Relaxed structures: Si0.75Ge0.25/Si0.75Ge0.125Sn0.125 on Ge(001)

Each layer is strained to the substrate's lattice, and an alloy is one quasirandom cell.

A superlattice of the two layers (Ge17Si74Sn5), relaxed in r2SCAN:
96
Lattice="7.9903 0 0 0 7.9903 0 0 0 32.6849" pbc="T T T"
Si 7.987 0.021 0.637
Si 3.96 4.019 0.587
Si 3.989 7.971 0.612
Si 0.024 3.975 0.654
Si 5.976 0.015 1.944
Ge 5.972 3.98 1.944
Si 2.008 4.008 1.969
Si 2.005 7.98 1.956
Si 2.035 1.994 3.269
Si 5.949 1.975 3.29
Si 1.999 5.998 3.308
Ge 5.985 6.018 3.334
Ge 0 1.989 4.601
Si 3.989 2.012 4.639
Si 0.03 6.002 4.651
Si 3.96 5.978 4.67
Ge 3.99 0.007 6.016
Ge 0.026 4.011 6.006
Si 3.968 3.988 5.987
Ge 0.003 7.974 6.038
Si 2.005 0.027 7.382
Si 2.027 3.969 7.362
Ge 5.961 3.998 7.382
Si 5.984 7.988 7.401
Si 2.006 1.994 8.706
Si 5.986 1.972 8.734
Ge 2.01 5.997 8.714
Si 5.983 6.019 8.744
Si 0.012 1.986 10.029
Si 3.986 1.99 10.054
Si 4.015 6 10.086
Si 7.974 6.005 10.06
Si 0.027 3.986 11.325
Si 0.007 0.01 11.398
Si 3.992 0.006 11.402
Si 3.974 3.989 11.374
Si 2.005 0 12.739
Si 5.99 0.03 12.718
Si 1.973 3.993 12.692
Ge 6.024 3.963 12.681
Si 2.005 2.016 14.039
Si 1.983 5.971 14.045
Si 5.992 1.989 14.065
Ge 6.013 6.002 14.067
Si 3.995 2.11 15.343
Ge 0.008 1.982 15.447
Si 3.967 5.878 15.353
Si 0.035 6 15.439
Si 0.007 4.028 16.76
Si 3.997 3.996 16.773
Si 0.017 7.948 16.833
Sn 3.989 7.987 16.794
Si 1.974 4.004 18.094
Si 6.026 4.026 18.095
Si 6.107 7.95 18.235
Si 1.894 7.976 18.258
Si 1.955 2.042 19.461
Ge 6.055 2.032 19.507
Si 1.997 5.942 19.507
Si 6.013 5.948 19.521
Si 3.949 2.114 20.724
Si 3.996 5.863 20.806
Si 0.072 2.02 20.909
Ge 0.02 5.961 20.933
Sn 3.948 0.039 22.196
Si 3.969 3.938 22.203
Si 0.07 0.041 22.273
Si 0.032 3.945 22.275
Si 5.993 3.875 23.489
Ge 6.098 0.13 23.63
Si 1.998 3.964 23.624
Si 1.916 0.021 23.763
Si 2.05 5.946 24.963
Sn 5.92 5.929 24.976
Si 1.965 2.04 25.078
Ge 6.027 2.083 25.091
Si 3.962 2.118 26.375
Si 3.854 5.862 26.436
Si 0.033 2.046 26.526
Sn 0.108 5.971 26.602
Sn 3.963 0.014 27.839
Si 3.946 3.971 27.852
Si 0.019 0.144 27.967
Si 0.02 3.868 28.021
Si 5.954 3.993 29.223
Si 6.076 0.008 29.305
Si 2.016 3.949 29.302
Si 1.903 0.051 29.366
Si 1.995 5.988 30.589
Si 5.985 5.98 30.575
Si 2.003 2.009 30.693
Ge 5.972 2.019 30.657
Si 3.989 6.003 31.914
Si 0.019 2.019 32.008
Si 3.964 1.993 32.017
Ge 7.986 5.97 31.969
